Relaxed structures from a DFT study of gaseous Ag(N2); name: (dinitrogen)silver

They can include metastable forms and fragments. An ion may have rearranged or come apart. Learned potentials proposed many of the starting structures.

The neutral form of Ag(N2) (1 Ag and 2 N atoms, doublet), relaxed in ωB97X-D3(BJ):
3
pbc="F F F"
Ag 2.073 -0.761 -1.129
N -0.543 0.605 0.629
N -1.529 0.156 0.5

The cation of Ag(N2) (1 Ag and 2 N atoms, charge +1, singlet), relaxed in ωB97X-D3(BJ):
3
pbc="F F F"
Ag -1.886 -0.019 -0.083
N 0.399 0.004 0.018
N 1.487 0.015 0.065

The anion of Ag(N2) (1 Ag and 2 N atoms, charge -1, singlet), relaxed in ωB97X-D3(BJ):
3
pbc="F F F"
Ag 0.602 1.512 2.536
N 0.232 -0.862 -1.321
N -0.833 -0.651 -1.216
